Relaxed structures from a DFT study of Cr on Si's site in SiC (P63mc)

They can include metastable forms and reference structures, such as a clean host or a free molecule. Learned potentials proposed many of the starting structures, and made any amorphous part.

A periodic cell (C48CrSi47, charge +2), relaxed in r2SCAN:
96
Lattice="0 0 10.0772 9.2335 5.3309 0 0 10.6619 0" pbc="T T T"
Si 1.53 2.702 0.017
Si 4.609 2.661 0.009
Si 0.001 5.342 0.007
Si 3.08 5.333 0.007
Si 6.13 5.308 0.017
Si 1.575 7.985 0.016
Si 4.626 7.992 0.006
Si 7.702 8.033 0.015
Si 3.106 10.637 0.017
Si 6.159 10.662 0.008
Si 7.662 13.317 0.017
C -0.001 0.001 1.826
C 1.543 2.669 1.889
C 4.614 2.664 1.892
C -0.001 5.333 1.89
C 3.077 5.331 1.89
C 6.15 5.333 1.891
C 1.539 7.992 1.889
C 4.619 7.995 1.89
C 7.69 8 1.889
C 3.081 10.664 1.889
C 6.155 10.662 1.89
C 7.694 13.322 1.891
Si -0.001 1.817 2.513
Si 3.08 1.779 2.526
Si 4.608 4.438 2.53
Si 7.659 4.423 2.515
Si 1.537 4.451 2.528
Si 3.085 7.103 2.528
Si 6.151 7.11 2.525
Si 1.573 9.753 2.512
Si 4.623 9.769 2.528
Si 7.693 9.783 2.529
Si 6.147 12.434 2.53
Si 9.232 12.434 2.525
C 0 1.774 4.398
C 3.079 1.778 4.414
C 1.539 4.441 4.418
C 4.617 4.443 4.419
C 7.697 4.444 4.4
C 3.076 7.108 4.418
C 6.153 7.109 4.413
C 1.535 9.775 4.397
C 4.615 9.774 4.418
C 7.694 9.773 4.419
C 6.155 12.44 4.42
C 9.232 12.437 4.413
Si -0.001 0 5.016
Si 1.544 2.665 5.031
Si 4.619 2.667 5.042
Si 0 5.329 5.04
Si 3.078 5.331 5.042
Si 6.154 5.336 5.033
Si 1.535 7.992 5.03
Si 4.615 7.998 5.04
Si 7.69 7.996 5.03
Si 3.08 10.666 5.03
Si 6.155 10.662 5.042
Si 7.697 13.324 5.033
C 0 0.001 6.909
C 1.536 2.664 6.93
C 4.616 2.665 6.929
C 0.001 5.334 6.927
C 3.079 5.331 6.929
C 6.159 5.329 6.932
C 1.54 8.001 6.928
C 4.619 7.996 6.927
C 7.699 7.996 6.929
C 3.076 10.66 6.929
C 6.156 10.663 6.93
C 7.695 13.331 6.931
Si 1.538 0.887 7.519
Si 7.697 6.22 7.522
Si 0.002 8.887 7.521
Si 0.001 3.56 7.553
Si 3.081 3.555 7.553
Si 6.152 3.552 7.554
Si 1.541 6.218 7.552
Si 4.616 6.221 7.553
Si 3.084 8.882 7.553
Si 6.156 8.886 7.552
Si 7.696 11.549 7.553
Si 4.62 11.552 7.554
C 0.001 3.564 9.448
C 6.15 3.55 9.45
C 1.539 6.229 9.449
C 4.621 6.218 9.45
C 3.086 8.881 9.448
C 6.163 8.882 9.448
C 7.696 11.554 9.45
C 3.074 3.548 9.451
C 7.7 6.219 9.46
C 0.003 8.891 9.459
C 1.528 11.543 9.459
C 4.609 11.55 9.451
Cr 9.232 5.331 10.043

A periodic cell (C48CrSi47, atomic moments summing to 1.8 μB), relaxed in r2SCAN:
96
Lattice="0 0 10.0772 9.2335 5.3309 0 0 10.6619 0" pbc="T T T"
Si 1.54 2.676 0.005
Si 4.614 2.665 -0.001
Si 0 5.334 -0.001
Si 3.078 5.332 0.002
Si 6.145 5.328 0.004
Si 1.552 7.989 0.005
Si 4.62 7.994 -0.001
Si 7.694 8.011 0.005
Si 3.088 10.657 0.004
Si 6.157 10.663 0.002
Si 7.686 13.321 0.004
C 0 0 1.918
C 1.539 2.67 1.89
C 4.616 2.665 1.887
C -0.001 5.333 1.888
C 3.077 5.331 1.889
C 6.151 5.329 1.89
C 1.543 7.994 1.891
C 4.617 7.995 1.888
C 7.692 8 1.891
C 3.083 10.662 1.89
C 6.155 10.662 1.889
C 7.693 13.324 1.89
Si 3.076 1.777 2.519
Si 1.537 4.446 2.52
Si 4.612 4.441 2.52
Si 7.688 4.439 2.517
Si 0 7.108 2.52
Si 3.079 7.105 2.521
Si 6.154 7.106 2.519
Si 9.232 7.114 2.517
Si 1.544 9.771 2.517
Si 4.618 9.771 2.52
Si 7.692 9.776 2.52
Si 6.153 12.437 2.52
C 3.076 1.777 4.413
C 1.536 4.446 4.413
C 4.614 4.439 4.413
C 7.691 4.44 4.415
C 0.001 7.11 4.414
C 3.08 7.105 4.414
C 6.156 7.106 4.414
C 9.232 7.114 4.415
C 1.544 9.772 4.415
C 4.62 9.771 4.414
C 7.693 9.777 4.413
C 6.154 12.438 4.412
Si 0.002 0.001 5.029
Si 1.539 2.668 5.035
Si 3.078 5.33 5.038
Si 6.153 5.328 5.035
Si 1.543 7.996 5.036
Si 4.618 7.995 5.039
Si 7.694 8 5.036
Si 3.082 10.661 5.036
Si 6.156 10.663 5.039
Si 9.232 10.665 5.039
Si 4.616 13.326 5.039
Si 7.693 13.326 5.036
C 0 0 6.927
C 1.538 2.67 6.922
C 4.616 2.666 6.926
C -0.001 5.333 6.927
C 3.077 5.33 6.926
C 6.152 5.329 6.922
C 1.543 7.995 6.923
C 4.619 7.995 6.927
C 7.694 8 6.923
C 3.082 10.661 6.923
C 6.156 10.663 6.926
C 7.693 13.326 6.923
Si 1.547 0.893 7.548
Si 7.687 6.224 7.548
Si 0.002 8.877 7.548
Si 0 3.556 7.557
Si 3.078 3.554 7.558
Si 6.157 3.554 7.557
Si 1.54 6.22 7.558
Si 4.617 6.218 7.559
Si 3.081 8.885 7.556
Si 6.156 8.887 7.559
Si 4.619 11.551 7.558
Si 7.694 11.551 7.559
C 1.59 0.918 9.432
C 7.64 6.254 9.431
C 0.003 8.822 9.431
C 0.001 3.56 9.451
C 3.081 3.559 9.452
C 6.154 3.553 9.452
C 1.544 6.215 9.452
C 4.609 6.22 9.453
C 3.085 8.883 9.451
C 6.154 8.893 9.453
C 7.693 11.545 9.454
C 4.622 11.551 9.453
Cr 9.23 5.33 10.042

A periodic cell (C48CrSi47, charge -2, atomic moments summing to 2.9 μB), relaxed in r2SCAN:
96
Lattice="0 0 10.0772 9.2335 5.3309 0 0 10.6619 0" pbc="T T T"
Si 3.079 5.333 -0.001
Si 6.157 10.662 -0.001
C 1.539 2.671 1.888
C 4.615 2.664 1.885
C 0 5.333 1.886
C 3.078 5.331 1.891
C 6.151 5.33 1.887
C 1.543 7.993 1.888
C 4.618 7.996 1.886
C 7.693 8.002 1.887
C 3.082 10.66 1.888
C 6.156 10.662 1.891
C 7.69 13.324 1.888
C 0.001 0 2.013
Si 3.071 1.773 2.511
Si 1.537 4.441 2.512
Si 4.616 4.443 2.512
Si 7.706 4.45 2.512
Si 3.075 7.108 2.512
Si 6.159 7.105 2.511
Si 9.231 7.093 2.514
Si 1.524 9.78 2.513
Si 4.614 9.774 2.512
Si 7.693 9.772 2.512
Si 6.156 12.439 2.512
Si 9.232 12.445 2.511
C 3.073 1.775 4.412
C 1.537 4.449 4.41
C 4.611 4.438 4.409
C 7.682 4.436 4.429
C -0.001 7.111 4.411
C 3.084 7.105 4.41
C 6.158 7.106 4.411
C 9.232 7.121 4.43
C 1.549 9.766 4.43
C 4.621 9.769 4.41
C 7.694 9.781 4.41
C 6.148 12.436 4.409
Si 0 0 5.048
Si 1.535 2.672 5.039
Si 4.612 2.663 5.039
Si 0 5.337 5.039
Si 3.078 5.331 5.038
Si 6.153 5.325 5.039
Si 1.546 7.996 5.039
Si 4.622 7.994 5.039
Si 7.698 8.003 5.039
Si 3.081 10.656 5.039
Si 6.155 10.662 5.038
Si 7.688 13.328 5.039
C 0.001 0.001 6.949
C 1.541 2.677 6.917
C 4.616 2.665 6.926
C 0.001 5.334 6.926
C 3.079 5.331 6.923
C 6.146 5.328 6.917
C 1.548 7.989 6.917
C 4.619 7.996 6.925
C 7.692 8.008 6.917
C 3.089 10.659 6.917
C 6.156 10.662 6.923
C 7.688 13.32 6.917
Si 1.562 0.902 7.574
Si 0.001 3.553 7.56
Si 3.078 3.557 7.568
Si 6.159 3.556 7.56
Si 1.542 6.219 7.569
Si 4.617 6.219 7.569
Si 7.676 6.233 7.574
Si 0.002 8.861 7.573
Si 3.078 8.886 7.561
Si 6.157 8.888 7.569
Si 4.619 11.549 7.568
Si 7.694 11.55 7.569
C 1.683 0.973 9.402
C 6.155 3.554 9.45
C 7.552 6.305 9.4
C 0.002 8.718 9.402
C 0.001 3.558 9.45
C 3.091 3.576 9.458
C 1.552 6.197 9.458
C 4.594 6.222 9.458
C 3.082 8.884 9.45
C 6.142 8.907 9.458
C 7.685 11.529 9.458
C 4.643 11.551 9.457
Si 1.545 2.656 10.065
Si 4.617 2.666 10.068
Si 0 5.329 10.068
Si 6.165 5.341 10.066
Si 1.528 7.996 10.066
Si 4.614 7.998 10.068
Si 7.689 7.988 10.065
Si 3.071 10.673 10.066
Si 7.707 13.33 10.066
Cr 9.232 15.99 10.065

A periodic cell (C48CrSi47, charge -4), relaxed in r2SCAN:
96
Lattice="0 0 10.0772 9.2335 5.3309 0 0 10.6619 0" pbc="T T T"
Si 1.561 2.682 0.002
Si 3.086 5.343 0.002
Si 3.105 10.673 0.001
Si 6.17 10.664 0.002
C 0.015 0.008 1.937
C 1.545 2.675 1.896
C 4.619 2.667 1.887
C 0.003 5.334 1.889
C 3.081 5.336 1.891
C 6.157 5.33 1.889
C 1.542 7.996 1.892
C 4.622 7.998 1.888
C 7.697 7.999 1.892
C 3.088 10.662 1.896
C 6.161 10.663 1.891
C 7.695 13.329 1.889
Si 3.069 1.772 2.521
Si 1.539 4.442 2.517
Si 4.617 4.444 2.517
Si 7.723 4.46 2.499
Si 3.074 7.111 2.515
Si 6.158 7.102 2.517
Si 9.23 7.08 2.51
Si 1.513 9.785 2.513
Si 4.616 9.773 2.517
Si 7.694 9.769 2.517
Si 6.158 12.438 2.516
Si 9.228 12.445 2.518
C 3.056 1.765 4.414
C 1.52 4.44 4.412
C 4.593 4.429 4.409
C 7.668 4.428 4.415
C 3.065 7.097 4.41
C 6.141 7.095 4.412
C 9.216 7.11 4.424
C 1.531 9.758 4.425
C 4.604 9.759 4.412
C 7.678 9.768 4.41
C 6.131 12.425 4.409
C 9.215 12.434 4.413
Si 1.519 2.661 5.045
Si 4.599 2.655 5.046
Si 3.064 5.324 5.045
Si 6.142 5.314 5.042
Si 1.531 7.993 5.047
Si 4.608 7.985 5.048
Si 7.687 7.991 5.046
Si 3.064 10.647 5.046
Si 6.142 10.653 5.045
Si 9.219 10.66 5.048
Si 7.672 13.325 5.042
Si 9.22 5.324 5.053
C 1.535 2.675 6.919
C 4.612 2.663 6.927
C 3.074 5.328 6.927
C 6.142 5.327 6.915
C 9.227 5.327 6.95
C 1.544 7.989 6.919
C 4.614 7.993 6.93
C 7.691 8.004 6.918
C 3.084 10.654 6.919
C 6.151 10.66 6.927
C 9.228 10.662 6.93
C 7.683 13.319 6.916
Si 1.557 0.9 7.574
Si 3.077 3.554 7.561
Si 6.159 3.556 7.551
Si 1.539 6.22 7.561
Si 4.618 6.22 7.565
Si 7.678 6.226 7.576
Si 3.073 8.885 7.557
Si 6.157 8.885 7.561
Si 9.232 8.881 7.556
Si 4.616 11.55 7.56
Si 7.695 11.552 7.566
Si 9.231 14.198 7.577
C 1.69 0.976 9.408
C 6.171 3.563 9.447
C 7.59 6.289 9.405
C 0.009 8.761 9.405
C 0.013 3.564 9.453
C 3.108 3.583 9.458
C 1.56 6.206 9.454
C 4.607 6.229 9.461
C 3.093 8.891 9.453
C 6.157 8.911 9.455
C 7.698 11.539 9.461
C 4.656 11.562 9.456
Cr 0.06 0.034 9.969
Si 4.635 2.676 10.068
Si 0.01 5.333 10.072
Si 6.179 5.352 10.066
Si 1.533 7.999 10.07
Si 4.623 8.005 10.073
Si 7.695 7.987 10.07
Si 7.724 13.339 10.067

A periodic cell (C48CrSi47, charge -4, atomic moments summing to 3.1 μB), relaxed in r2SCAN:
96
Lattice="0 0 10.0772 9.2335 5.3309 0 0 10.6619 0" pbc="T T T"
Cr 0.008 0.007 0.062
C 1.544 2.674 1.89
C 4.617 2.666 1.883
C 0 5.331 1.884
C 3.078 5.332 1.888
C 6.149 5.33 1.888
C 1.544 7.99 1.889
C 4.618 7.996 1.883
C 7.692 8.004 1.889
C 3.087 10.662 1.89
C 6.156 10.662 1.888
C 7.69 13.322 1.888
C 9.232 5.33 2.099
Si 3.071 1.773 2.514
Si 1.538 4.439 2.514
Si 4.617 4.443 2.514
Si 7.706 4.449 2.515
Si 3.072 7.109 2.514
Si 6.159 7.104 2.513
Si 9.231 7.09 2.512
Si 1.522 9.78 2.512
Si 4.613 9.775 2.514
Si 7.692 9.768 2.514
Si 6.155 12.439 2.514
Si 9.232 12.444 2.513
C 3.068 1.772 4.412
C 1.531 4.449 4.409
C 4.602 4.434 4.408
C 7.667 4.427 4.43
C 3.08 7.102 4.407
C 6.156 7.103 4.411
C 9.227 7.129 4.426
C 1.554 9.758 4.426
C 4.618 9.764 4.409
C 7.69 9.779 4.408
C 6.14 12.431 4.408
C 9.228 12.442 4.411
Si 1.528 2.669 5.043
Si 4.606 2.66 5.044
Si 3.074 5.33 5.042
Si 6.148 5.319 5.044
Si 9.231 5.329 5.028
Si 1.544 7.998 5.043
Si 4.62 7.988 5.043
Si 7.699 8.001 5.044
Si 3.075 10.651 5.043
Si 6.152 10.659 5.042
Si 9.228 10.669 5.044
Si 7.68 13.327 5.045
C 1.535 2.675 6.914
C 4.609 2.661 6.929
C 3.072 5.331 6.924
C 6.14 5.324 6.915
C 9.228 5.328 6.919
C 1.546 7.989 6.915
C 4.618 7.991 6.927
C 7.692 8.007 6.915
C 3.084 10.653 6.914
C 6.152 10.657 6.924
C 9.229 10.666 6.928
C 7.681 13.318 6.915
Si 1.549 0.894 7.567
Si 0.002 3.553 7.555
Si 3.071 3.556 7.565
Si 6.158 3.555 7.555
Si 1.54 6.223 7.566
Si 4.617 6.216 7.564
Si 7.685 6.223 7.566
Si 3.079 8.886 7.554
Si 6.159 8.884 7.566
Si 4.615 11.543 7.565
Si 7.691 11.553 7.564
Si 9.231 14.206 7.567
C 1.695 0.978 9.38
C 0.01 3.565 9.448
C 6.16 3.557 9.449
C 7.561 6.307 9.38
C 0.009 8.727 9.38
C 3.092 8.888 9.448
C 3.096 3.58 9.458
C 1.56 6.208 9.459
C 4.604 6.224 9.457
C 6.156 8.909 9.459
C 7.692 11.537 9.457
C 4.649 11.553 9.458
Si 1.545 2.644 10.065
Si 4.621 2.668 10.064
Si 0.007 5.335 10.065
Si 3.085 5.337 10.072
Si 6.186 5.347 10.063
Si 1.525 8.015 10.065
Si 4.623 8.001 10.065
Si 7.704 7.975 10.065
Si 3.064 10.678 10.065
Si 6.165 10.665 10.072
Si 7.724 13.347 10.063

A periodic cell (C48CrSi47, charge -3, atomic moments summing to 3.3 μB), relaxed in r2SCAN:
96
Lattice="0 0 10.0772 9.2335 5.3309 0 0 10.6619 0" pbc="T T T"
Cr 0.002 0.004 0.059
C 1.543 2.673 1.891
C 4.617 2.666 1.886
C 0.001 5.33 1.885
C 3.077 5.331 1.889
C 6.149 5.331 1.89
C 1.544 7.99 1.89
C 4.616 7.998 1.885
C 7.691 8.005 1.89
C 3.087 10.661 1.891
C 6.155 10.662 1.889
C 7.691 13.323 1.89
C 0 0 2.096
Si 3.071 1.774 2.508
Si 1.539 4.439 2.51
Si 4.617 4.445 2.51
Si 7.708 4.451 2.509
Si -0.001 7.113 2.508
Si 3.074 7.107 2.51
Si 6.159 7.106 2.508
Si 9.231 7.09 2.506
Si 1.522 9.781 2.507
Si 4.614 9.776 2.51
Si 7.691 9.771 2.51
Si 6.158 12.439 2.509
C 3.072 1.774 4.41
C 1.537 4.449 4.409
C 4.608 4.437 4.407
C 7.673 4.43 4.427
C -0.001 7.113 4.411
C 3.085 7.103 4.408
C 6.159 7.105 4.411
C 9.231 7.131 4.424
C 1.558 9.76 4.424
C 4.622 9.768 4.409
C 7.693 9.783 4.408
C 6.146 12.435 4.407
Si 0 0 5.022
Si 1.529 2.67 5.039
Si 4.61 2.662 5.039
Si 0 5.338 5.038
Si 3.078 5.33 5.036
Si 6.155 5.32 5.04
Si 1.549 8.001 5.04
Si 4.623 7.993 5.038
Si 7.704 8.003 5.04
Si 3.077 10.651 5.039
Si 6.155 10.663 5.036
Si 7.685 13.332 5.039
C 1.538 2.677 6.913
C 4.613 2.663 6.926
C 0 5.337 6.926
C 3.078 5.331 6.923
C 6.145 5.326 6.913
C 9.231 5.329 6.917
C 1.551 7.989 6.914
C 4.622 7.993 6.925
C 7.694 8.01 6.913
C 3.088 10.654 6.913
C 6.155 10.662 6.923
C 7.685 13.321 6.913
Si 1.55 0.894 7.575
Si 0.001 3.552 7.558
Si 3.073 3.552 7.572
Si 6.158 3.555 7.559
Si 1.541 6.225 7.573
Si 4.622 6.217 7.572
Si 7.685 6.228 7.572
Si 0.003 8.872 7.572
Si 3.078 8.886 7.559
Si 6.162 8.884 7.573
Si 4.613 11.547 7.572
Si 7.695 11.555 7.572
C 1.687 0.974 9.383
C 0.002 3.561 9.449
C 6.153 3.553 9.45
C 7.553 6.303 9.382
C 0.002 8.722 9.382
C 3.085 8.883 9.45
C 3.087 3.575 9.46
C 1.554 6.202 9.461
C 4.596 6.22 9.46
C 6.148 8.906 9.461
C 4.64 11.548 9.46
C 7.685 11.534 9.46
Si 1.538 2.64 10.067
Si 4.615 2.665 10.068
Si 0 5.332 10.068
Si 3.079 5.333 10.076
Si 6.18 5.343 10.067
Si 1.518 8.011 10.067
Si 4.617 7.997 10.068
Si 7.697 7.971 10.067
Si 3.057 10.674 10.067
Si 6.158 10.662 10.076
Si 7.717 13.343 10.067

A periodic cell (C48CrSi47, charge -1, atomic moments summing to 2.4 μB), relaxed in r2SCAN:
96
Lattice="0 0 10.0772 9.2335 5.3309 0 0 10.6619 0" pbc="T T T"
Si 3.078 5.339 0.001
Si 6.161 10.656 0.001
C 1.543 2.673 1.89
C 4.617 2.666 1.885
C 0.001 5.332 1.887
C 3.078 5.334 1.89
C 6.152 5.33 1.887
C 1.542 7.998 1.888
C 4.618 7.997 1.887
C 7.698 7.997 1.887
C 3.086 10.662 1.89
C 6.157 10.66 1.89
C 7.691 13.324 1.888
C 0.005 0.002 1.965
Si 0.006 1.77 2.52
Si 3.076 1.776 2.515
Si 1.539 4.444 2.517
Si 4.616 4.443 2.515
Si 7.702 4.446 2.509
Si 3.077 7.109 2.517
Si 6.158 7.104 2.513
Si 1.536 9.781 2.521
Si 4.617 9.773 2.517
Si 7.695 9.772 2.516
Si 6.155 12.438 2.516
Si 9.23 12.442 2.514
C 3.074 1.775 4.413
C 1.537 4.447 4.412
C 4.61 4.439 4.41
C 7.685 4.438 4.423
C 3.079 7.107 4.412
C 6.155 7.107 4.412
C 9.232 7.115 4.424
C 1.544 9.77 4.425
C 4.618 9.77 4.412
C 7.694 9.776 4.412
C 6.149 12.435 4.41
C 9.232 12.44 4.412
Si 1.536 2.67 5.039
Si 4.612 2.663 5.038
Si 3.076 5.331 5.038
Si 6.152 5.326 5.036
Si 9.231 5.33 5.045
Si 1.541 7.996 5.039
Si 4.618 7.994 5.039
Si 7.695 7.999 5.038
Si 3.079 10.658 5.039
Si 6.155 10.661 5.037
Si 9.232 10.665 5.039
Si 7.688 13.327 5.036
C 0.002 0.001 6.946
C 1.54 2.675 6.92
C 4.614 2.664 6.926
C 3.076 5.332 6.923
C 6.146 5.328 6.917
C 1.54 7.992 6.922
C 4.616 7.995 6.927
C 7.691 8.001 6.921
C 3.086 10.658 6.921
C 6.155 10.66 6.923
C 9.232 10.663 6.926
C 7.686 13.32 6.917
Si 1.56 0.902 7.567
Si 0 3.553 7.56
Si 3.078 3.558 7.564
Si 6.155 3.554 7.557
Si 1.539 6.219 7.562
Si 4.614 6.219 7.565
Si 7.677 6.224 7.561
Si 3.076 8.885 7.561
Si 6.155 8.886 7.562
Si 4.619 11.549 7.563
Si 7.692 11.548 7.565
Si 9.227 14.198 7.562
C 1.671 0.969 9.416
C 6.154 3.552 9.449
C 7.591 6.261 9.418
C 9.214 14.101 9.418
C 0.003 3.554 9.454
C 3.091 3.579 9.455
C 1.542 6.209 9.454
C 4.598 6.223 9.456
C 3.079 8.888 9.455
C 6.148 8.893 9.454
C 4.642 11.549 9.455
C 7.686 11.531 9.456
Cr 0.016 10.668 10.031
Si 1.558 2.673 10.074
Si 4.618 2.667 10.07
Si 6.153 5.332 10.072
Si 1.533 7.991 10.072
Si 4.614 7.995 10.073
Si 7.689 7.994 10.071
Si 3.092 10.676 10.074
Si 9.23 10.661 10.073
Si 7.694 13.321 10.072

A periodic cell (C48CrSi47, charge +1, atomic moments summing to 1 μB), relaxed in r2SCAN:
96
Lattice="0 0 10.0772 9.2335 5.3309 0 0 10.6619 0" pbc="T T T"
Si 1.537 2.688 0.014
Si 4.612 2.664 0.005
Si 0.003 5.34 0.006
Si 3.084 5.333 0.007
Si 6.143 5.32 0.011
Si 1.569 7.987 0.013
Si 4.625 7.997 0.005
Si 7.699 8.027 0.013
Si 3.09 10.651 0.013
Si 6.156 10.665 0.007
Si 7.673 13.321 0.012
C 1.542 2.669 1.892
C 4.616 2.666 1.891
C 0.001 5.333 1.892
C 3.078 5.332 1.892
C 6.149 5.333 1.89
C 1.542 7.993 1.893
C 4.618 7.998 1.891
C 7.694 8 1.893
C 3.081 10.664 1.891
C 6.156 10.662 1.892
C 7.691 13.322 1.892
C 9.227 15.98 1.872
Si 0.001 1.795 2.511
Si 3.08 1.778 2.524
Si 1.539 4.447 2.527
Si 4.61 4.441 2.527
Si 7.667 4.429 2.52
Si 3.083 7.105 2.528
Si 6.153 7.11 2.524
Si 1.558 9.764 2.516
Si 4.62 9.773 2.526
Si 7.694 9.779 2.528
Si 6.15 12.435 2.527
Si 9.232 12.437 2.525
C 0 1.773 4.405
C 3.078 1.776 4.414
C 1.539 4.443 4.418
C 4.614 4.442 4.418
C 7.69 4.44 4.411
C 3.078 7.108 4.42
C 6.154 7.107 4.416
C 1.538 9.773 4.409
C 4.617 9.773 4.417
C 7.694 9.774 4.419
C 6.154 12.438 4.419
C 9.232 12.439 4.417
Si 1.541 2.666 5.033
Si 4.616 2.666 5.04
Si 0.001 5.331 5.042
Si 3.078 5.331 5.043
Si 6.152 5.332 5.037
Si 1.537 7.995 5.037
Si 4.617 7.997 5.042
Si 7.693 7.996 5.034
Si 3.08 10.662 5.034
Si 6.155 10.661 5.043
Si 7.694 13.325 5.039
Si 9.231 15.989 5.023
C 1.538 2.667 6.925
C 4.616 2.665 6.928
C 0.001 5.332 6.93
C 3.079 5.332 6.931
C 6.155 5.329 6.928
C 9.232 5.329 6.919
C 1.539 8 6.932
C 4.619 7.997 6.93
C 7.698 7.996 6.928
C 3.079 10.66 6.924
C 6.156 10.662 6.93
C 7.693 13.328 6.933
Si 7.692 6.22 7.537
Si -0.001 8.883 7.542
Si 1.543 11.551 7.532
Si 0.002 3.556 7.558
Si 3.079 3.555 7.556
Si 6.153 3.553 7.557
Si 1.541 6.219 7.559
Si 4.617 6.221 7.558
Si 3.083 8.885 7.557
Si 6.157 8.886 7.558
Si 7.695 11.548 7.559
Si 4.617 11.551 7.556
C 1.548 0.903 9.436
C 7.683 6.245 9.447
C 0.004 3.564 9.453
C 3.079 3.554 9.453
C 6.152 3.554 9.453
C 1.546 6.221 9.454
C 4.62 6.222 9.454
C 0.009 8.858 9.46
C 3.087 8.886 9.452
C 6.159 8.892 9.452
C 7.694 11.55 9.454
C 4.611 11.552 9.452
Cr 9.231 5.329 10.051

A periodic cell (C48CrSi47, charge +2), relaxed in r2SCAN:
96
Lattice="0 0 10.0772 9.2335 5.3309 0 0 10.6619 0" pbc="T T T"
C 0.002 0.02 1.897
C 1.512 2.65 1.891
C 4.604 2.662 1.885
C -0.001 5.338 1.883
C 3.07 5.323 1.885
C 6.149 5.327 1.885
C 1.536 8.006 1.884
C 4.621 7.994 1.886
C 7.712 7.988 1.899
C 3.084 10.657 1.882
C 6.162 10.656 1.884
C 7.695 13.332 1.886
Si 4.606 4.436 2.525
Si 7.66 4.433 2.537
Si 1.526 4.474 2.535
Si -0.001 7.118 2.525
Si 3.078 7.108 2.526
Si 6.13 7.082 2.537
Cr 9.229 7.106 2.52
Si 1.574 9.764 2.535
Si 4.625 9.768 2.525
Si 7.703 9.809 2.535
Si 3.099 12.411 2.535
Si 6.155 12.438 2.526
C 1.538 4.447 4.415
C 4.614 4.441 4.414
C 3.076 7.107 4.414
C 6.147 7.104 4.417
C 9.232 7.107 4.366
C 1.544 9.769 4.416
C 4.616 9.772 4.415
C 7.693 9.78 4.416
C 3.081 12.435 4.415
C 6.154 12.438 4.414
C 9.232 12.439 4.416
C 7.688 15.099 4.417
Si 1.578 2.688 5.035
Si 4.623 2.669 5.046
Si 0 5.337 5.05
Si 3.084 5.335 5.046
Si 1.538 7.987 5.046
Si 4.607 8 5.047
Si 7.652 8.02 5.035
Si 3.083 10.658 5.049
Si 6.147 10.666 5.046
Si 7.693 13.316 5.047
Si 9.232 15.945 5.035
Si 6.148 5.326 5.051
C 0.001 0.007 6.914
C 1.534 2.662 6.914
C 0 5.335 6.929
C 3.076 5.331 6.93
C 6.153 5.329 6.93
C 1.54 7.998 6.93
C 4.618 7.995 6.93
C 7.702 7.993 6.914
C 3.082 10.659 6.929
C 6.158 10.661 6.93
C 4.616 13.325 6.929
C 7.694 13.329 6.93
Si 0.002 3.561 7.543
Si 7.69 6.216 7.544
Si 1.546 11.547 7.542
Si 3.082 3.556 7.551
Si 6.154 3.552 7.561
Si 1.54 6.221 7.56
Si 4.616 6.218 7.561
Si 0 8.882 7.551
Si 3.08 8.883 7.56
Si 6.155 8.885 7.551
Si 4.619 11.549 7.56
Si 7.695 11.552 7.561
C 0.002 3.56 9.443
C 7.693 6.218 9.444
C 1.546 11.548 9.442
C 3.074 3.552 9.457
C 6.154 3.554 9.455
C 1.539 6.224 9.454
C 4.616 6.217 9.455
C 0.001 8.893 9.458
C 3.083 8.885 9.453
C 6.164 8.881 9.458
C 4.62 11.547 9.453
C 7.698 11.554 9.454
Si 0.002 0.013 10.035
Si 1.53 2.659 10.033
Si 7.706 7.991 10.035
Si 0.001 5.34 10.069
Si 3.074 5.334 10.071
Si 6.149 5.327 10.07
Si 1.544 8 10.07
Si 4.616 7.992 10.072
Si 3.086 10.657 10.068
Si 6.161 10.665 10.07
Si 4.617 13.322 10.071
Si 7.69 13.329 10.072

A periodic cell (C48CrSi47, atomic moments summing to 1.8 μB), relaxed in r2SCAN:
96
Lattice="0 0 10.0772 9.2335 5.3309 0 0 10.6619 0" pbc="T T T"
Si 4.617 2.665 -0.001
Si 0.001 5.331 -0.001
Si 3.077 5.33 0
Si 6.154 5.33 0
Si 4.615 7.996 0
Si 3.078 10.662 -0.001
Si 6.157 10.663 -0.001
Si 7.695 13.327 0
C 1.574 2.686 1.872
C 0 5.335 1.888
C 3.08 5.332 1.888
C 6.152 5.328 1.89
C 1.542 7.991 1.887
C 4.608 7.996 1.888
C 7.649 8.021 1.872
C -0.001 10.612 1.871
C 3.08 10.66 1.887
C 6.151 10.667 1.887
C 4.619 13.327 1.887
C 7.691 13.32 1.888
Si 4.613 4.439 2.52
Si 1.537 4.45 2.523
Si 3.077 7.106 2.52
Si 6.143 7.103 2.523
Cr 9.228 7.106 2.513
Si 1.547 9.766 2.522
Si 4.617 9.771 2.518
Si 7.692 9.785 2.522
Si 3.084 12.433 2.523
Si 6.155 12.438 2.521
Si 9.232 12.441 2.519
Si 7.685 15.097 2.523
C 1.541 4.446 4.415
C 4.617 4.441 4.415
C 0 7.107 4.413
C 3.077 7.107 4.413
C 6.15 7.108 4.415
C 1.541 9.769 4.415
C 4.616 9.773 4.413
C 7.691 9.776 4.415
C 3.081 12.439 4.416
C 6.155 12.438 4.413
C 7.692 15.098 4.416
C 9.232 7.108 4.457
Si 1.544 2.669 5.036
Si 0 5.331 5.038
Si 3.08 5.332 5.039
Si 6.156 5.33 5.039
Si 1.54 7.994 5.038
Si 4.614 7.997 5.038
Si 7.688 8 5.037
Si 0 10.655 5.036
Si 3.079 10.661 5.038
Si 6.154 10.662 5.038
Si 4.619 13.327 5.039
Si 7.694 13.324 5.039
C 1.542 2.667 6.928
C 0.001 5.331 6.925
C 3.079 5.332 6.926
C 6.154 5.33 6.925
C 1.541 7.996 6.925
C 4.615 7.996 6.926
C 7.691 7.998 6.929
C 0.001 10.658 6.928
C 3.079 10.662 6.925
C 6.156 10.663 6.925
C 4.619 13.327 6.926
C 7.695 13.325 6.926
Si 0.001 3.555 7.553
Si 3.083 3.555 7.555
Si 1.54 6.22 7.557
Si 4.617 6.22 7.557
Si 7.694 6.218 7.553
Si 0.002 8.881 7.554
Si 3.079 8.886 7.557
Si 6.152 8.887 7.555
Si 1.541 11.55 7.554
Si 7.696 11.55 7.557
Si 4.619 11.55 7.558
Si 6.158 14.215 7.558
C 0 3.556 9.447
C 3.082 3.556 9.447
C 7.693 6.219 9.448
C 0.001 8.88 9.447
C 6.151 8.888 9.448
C 1.541 11.549 9.448
C 6.157 3.554 9.453
C 1.54 6.219 9.452
C 4.617 6.22 9.453
C 3.079 8.886 9.452
C 4.618 11.551 9.453
C 7.697 11.55 9.452
Si -0.001 -0.001 10.064
Si 1.538 2.665 10.065
Si 1.54 7.996 10.076
Si 7.693 7.997 10.065
